Relaxed structures: P63/mmc MoS2(0001) on I-42m Cu2WS4(001)

10 cells of MoS2(0001) on 3 of Cu2WS4(001), with [1-100] along [100]; the film is strained by +2.0% and −1.8% in the plane and +0.5% along its normal. The learned potential PET-MAD placed the film on the substrate, for up to three pairs of terminations. DFT then relaxed up to 6 Å on each side of the interface, with the rest of the substrate held and the rest of the film rigid, and the same atoms of each slab alone.

The interface (24 Cu, 40 Mo, 128 S and 12 W atoms), relaxed in r2SCAN+rVV10:
204
Lattice="5.3975 0 0 0 16.1924 0 0 0 56" pbc="T T F"
S 1.407 1.408 6.689
S 3.988 3.987 6.689
S 1.407 6.806 6.689
S 3.988 9.384 6.689
S 1.407 12.203 6.689
S 3.988 14.782 6.689
Cu 2.697 0 7.988
Cu 0 2.694 7.992
W 2.698 2.698 7.976
Cu 2.697 5.398 7.988
Cu 0 8.092 7.992
W 2.698 8.096 7.976
Cu 2.697 10.795 7.988
Cu 0 13.489 7.992
W 2.698 13.493 7.976
S 3.982 1.41 9.274
S 1.409 3.984 9.274
S 3.982 6.808 9.274
S 1.409 9.381 9.274
S 3.982 12.205 9.274
S 1.409 14.779 9.274
S 1.288 1.288 11.807
S 4.109 4.109 11.807
S 1.288 6.686 11.807
S 4.109 9.507 11.807
S 1.288 12.083 11.807
S 4.109 14.904 11.807
W 0 0 13.095
Cu 2.699 0 13.095
Cu 0 2.699 13.095
W 0 5.397 13.095
Cu 2.699 5.397 13.095
Cu 0 8.096 13.095
W 0 10.795 13.095
Cu 2.699 10.795 13.095
Cu 0 13.494 13.095
S 4.109 1.288 14.384
S 1.288 4.109 14.384
S 4.109 6.686 14.384
S 1.288 9.507 14.384
S 4.109 12.083 14.384
S 1.288 14.904 14.384
S 1.411 1.411 16.859
S 3.987 3.987 16.859
S 1.411 6.808 16.859
S 3.987 9.384 16.859
S 1.411 12.206 16.859
S 3.987 14.782 16.859
Cu 2.699 0 18.147
Cu 0 2.699 18.147
W 2.699 2.699 18.147
Cu 2.699 5.397 18.147
Cu 0 8.096 18.147
W 2.699 8.096 18.147
Cu 2.699 10.795 18.147
Cu 0 13.494 18.147
W 2.699 13.494 18.147
S 3.987 1.411 19.436
S 1.411 3.987 19.436
S 3.987 6.808 19.436
S 1.411 9.384 19.436
S 3.987 12.206 19.436
S 1.411 14.782 19.436
S 1.276 1.28 21.938
S 4.128 4.114 21.931
S 1.301 6.695 21.938
S 4.12 9.512 21.946
S 1.308 12.095 21.957
S 4.096 14.894 21.957
Cu 2.684 0.001 23.237
W 5.381 0.003 23.236
Cu 0.006 2.702 23.229
W 0.018 5.4 23.226
Cu 2.716 5.402 23.215
Cu 0.008 8.098 23.233
W 0.017 10.797 23.233
Cu 2.715 10.797 23.245
Cu 0.006 13.497 23.246
S 4.091 1.304 24.512
S 1.318 4.108 24.503
S 4.12 6.682 24.516
S 1.299 9.504 24.524
S 4.133 12.076 24.538
S 1.272 14.921 24.54
S 2.733 2.455 27.649
S 2.732 5.692 27.649
S 0.044 0.832 27.653
S 0.027 4.073 27.652
S 0.042 7.315 27.653
S 2.742 8.932 27.654
S 0.034 10.554 27.652
S 2.729 12.17 27.655
S 0.032 13.785 27.652
S 2.742 15.411 27.654
Mo 1.851 0.836 29.206
Mo 4.547 2.453 29.203
Mo 1.845 4.074 29.201
Mo 4.545 5.694 29.203
Mo 1.85 7.312 29.205
Mo 4.55 8.932 29.207
Mo 1.847 10.55 29.206
Mo 4.544 12.17 29.207
Mo 1.846 13.791 29.205
Mo 4.55 15.408 29.206
S 0.039 0.836 30.759
S 2.735 2.457 30.757
S 0.035 4.074 30.757
S 2.735 5.691 30.757
S 0.039 7.31 30.759
S 2.738 8.931 30.76
S 0.037 10.551 30.761
S 2.732 12.17 30.76
S 0.037 13.788 30.761
S 2.738 15.408 30.76
S 1.873 0.833 33.874
S 4.571 2.453 33.874
S 1.873 4.072 33.874
S 4.571 5.691 33.874
S 1.873 7.31 33.874
S 4.571 8.93 33.874
S 1.873 10.549 33.874
S 4.571 12.168 33.874
S 1.873 13.787 33.874
S 4.571 15.406 33.874
Mo 0.061 0.834 35.429
Mo 2.76 2.453 35.429
Mo 0.061 4.072 35.429
Mo 2.76 5.691 35.429
Mo 0.061 7.311 35.429
Mo 2.76 8.93 35.429
Mo 0.061 10.549 35.429
Mo 2.76 12.168 35.429
Mo 0.061 13.788 35.429
Mo 2.76 15.407 35.429
S 1.872 0.834 36.984
S 4.57 2.453 36.984
S 1.872 4.072 36.984
S 4.57 5.691 36.984
S 1.872 7.311 36.984
S 4.57 8.93 36.984
S 1.872 10.549 36.984
S 4.57 12.168 36.984
S 1.872 13.788 36.984
S 4.57 15.407 36.984
S 0.067 0.832 40.109
S 2.765 2.452 40.109
S 0.067 4.071 40.109
S 2.765 5.69 40.109
S 0.067 7.309 40.109
S 2.765 8.929 40.109
S 0.067 10.548 40.109
S 2.765 12.167 40.109
S 0.067 13.786 40.109
S 2.765 15.405 40.109
Mo 1.878 0.831 41.664
Mo 4.577 2.45 41.664
Mo 1.878 4.07 41.664
Mo 4.577 5.689 41.664
Mo 1.878 7.308 41.664
Mo 4.577 8.927 41.664
Mo 1.878 10.547 41.664
Mo 4.577 12.166 41.664
Mo 1.878 13.785 41.664
Mo 4.577 15.404 41.664
S 0.068 0.831 43.218
S 2.766 2.45 43.218
S 0.068 4.069 43.218
S 2.766 5.689 43.218
S 0.068 7.308 43.218
S 2.766 8.927 43.218
S 0.068 10.546 43.218
S 2.766 12.166 43.218
S 0.068 13.785 43.218
S 2.766 15.404 43.218
S 1.87 0.832 46.269
S 4.568 2.451 46.269
S 1.87 4.071 46.269
S 4.568 5.69 46.269
S 1.87 7.309 46.269
S 4.568 8.929 46.269
S 1.87 10.548 46.269
S 4.568 12.167 46.269
S 1.87 13.786 46.269
S 4.568 15.405 46.269
Mo 0.057 0.831 47.824
Mo 2.756 2.45 47.824
Mo 0.057 4.069 47.824
Mo 2.756 5.689 47.824
Mo 0.057 7.308 47.824
Mo 2.756 8.927 47.824
Mo 0.057 10.546 47.824
Mo 2.756 12.166 47.824
Mo 0.057 13.785 47.824
Mo 2.756 15.404 47.824
S 1.868 0.832 49.379
S 4.567 2.451 49.379
S 1.868 4.07 49.379
S 4.567 5.689 49.379
S 1.868 7.309 49.379
S 4.567 8.928 49.379
S 1.868 10.547 49.379
S 4.567 12.166 49.379
S 1.868 13.786 49.379
S 4.567 15.405 49.379

The strained slab of P63/mmc MoS2(0001) alone (40 Mo and 80 S atoms), relaxed in r2SCAN+rVV10:
120
Lattice="5.3975 0 0 0 16.1924 0 0 0 35.84" pbc="T T F"
S 0.047 0.835 7.089
S 2.745 2.454 7.089
S 0.046 4.073 7.089
S 2.745 5.693 7.089
S 0.046 7.311 7.089
S 2.745 8.931 7.09
S 0.046 10.55 7.09
S 2.745 12.17 7.09
S 0.046 13.789 7.089
S 2.745 15.408 7.089
Mo 1.856 0.834 8.644
Mo 4.555 2.454 8.644
Mo 1.856 4.073 8.644
Mo 4.555 5.692 8.644
Mo 1.856 7.311 8.644
Mo 4.555 8.93 8.644
Mo 1.856 10.55 8.644
Mo 4.555 12.169 8.644
Mo 1.856 13.788 8.644
Mo 4.555 15.408 8.644
S 0.044 0.837 10.198
S 2.742 2.456 10.198
S 0.044 4.075 10.198
S 2.742 5.695 10.198
S 0.044 7.314 10.198
S 2.742 8.933 10.198
S 0.044 10.552 10.198
S 2.743 12.171 10.198
S 0.044 13.791 10.198
S 2.742 15.41 10.198
S 1.844 0.834 13.246
S 4.543 2.454 13.246
S 1.844 4.073 13.246
S 4.543 5.692 13.246
S 1.844 7.311 13.246
S 4.543 8.931 13.246
S 1.844 10.55 13.246
S 4.543 12.169 13.246
S 1.844 13.788 13.246
S 4.543 15.408 13.246
Mo 0.033 0.835 14.801
Mo 2.732 2.454 14.801
Mo 0.033 4.073 14.801
Mo 2.732 5.692 14.801
Mo 0.033 7.312 14.801
Mo 2.732 8.931 14.801
Mo 0.033 10.55 14.801
Mo 2.732 12.169 14.801
Mo 0.033 13.789 14.801
Mo 2.732 15.408 14.801
S 1.843 0.835 16.357
S 4.542 2.454 16.357
S 1.843 4.073 16.357
S 4.542 5.692 16.357
S 1.843 7.312 16.357
S 4.542 8.931 16.357
S 1.843 10.55 16.357
S 4.542 12.169 16.357
S 1.843 13.789 16.357
S 4.542 15.408 16.357
S 0.038 0.833 19.481
S 2.737 2.453 19.481
S 0.038 4.072 19.481
S 2.737 5.691 19.481
S 0.038 7.31 19.481
S 2.737 8.93 19.481
S 0.038 10.549 19.481
S 2.737 12.168 19.481
S 0.038 13.787 19.481
S 2.737 15.407 19.481
Mo 1.849 0.832 21.036
Mo 4.548 2.451 21.036
Mo 1.849 4.071 21.036
Mo 4.548 5.69 21.036
Mo 1.849 7.309 21.036
Mo 4.548 8.929 21.036
Mo 1.849 10.548 21.036
Mo 4.548 12.167 21.036
Mo 1.849 13.786 21.036
Mo 4.548 15.405 21.036
S 0.039 0.832 22.59
S 2.738 2.451 22.59
S 0.039 4.07 22.59
S 2.738 5.69 22.59
S 0.039 7.309 22.59
S 2.738 8.928 22.59
S 0.039 10.547 22.59
S 2.738 12.167 22.59
S 0.039 13.786 22.59
S 2.738 15.405 22.59
S 1.841 0.833 25.641
S 4.54 2.453 25.641
S 1.841 4.072 25.641
S 4.54 5.691 25.641
S 1.841 7.31 25.641
S 4.54 8.93 25.641
S 1.841 10.549 25.641
S 4.54 12.168 25.641
S 1.841 13.787 25.641
S 4.54 15.407 25.641
Mo 0.028 0.832 27.196
Mo 2.727 2.451 27.196
Mo 0.028 4.071 27.196
Mo 2.727 5.69 27.196
Mo 0.028 7.309 27.196
Mo 2.727 8.928 27.196
Mo 0.028 10.547 27.196
Mo 2.727 12.167 27.196
Mo 0.028 13.786 27.196
Mo 2.727 15.405 27.196
S 1.84 0.833 28.751
S 4.539 2.452 28.751
S 1.84 4.071 28.751
S 4.539 5.691 28.751
S 1.84 7.31 28.751
S 4.539 8.929 28.751
S 1.84 10.548 28.751
S 4.539 12.168 28.751
S 1.84 13.787 28.751
S 4.539 15.406 28.751
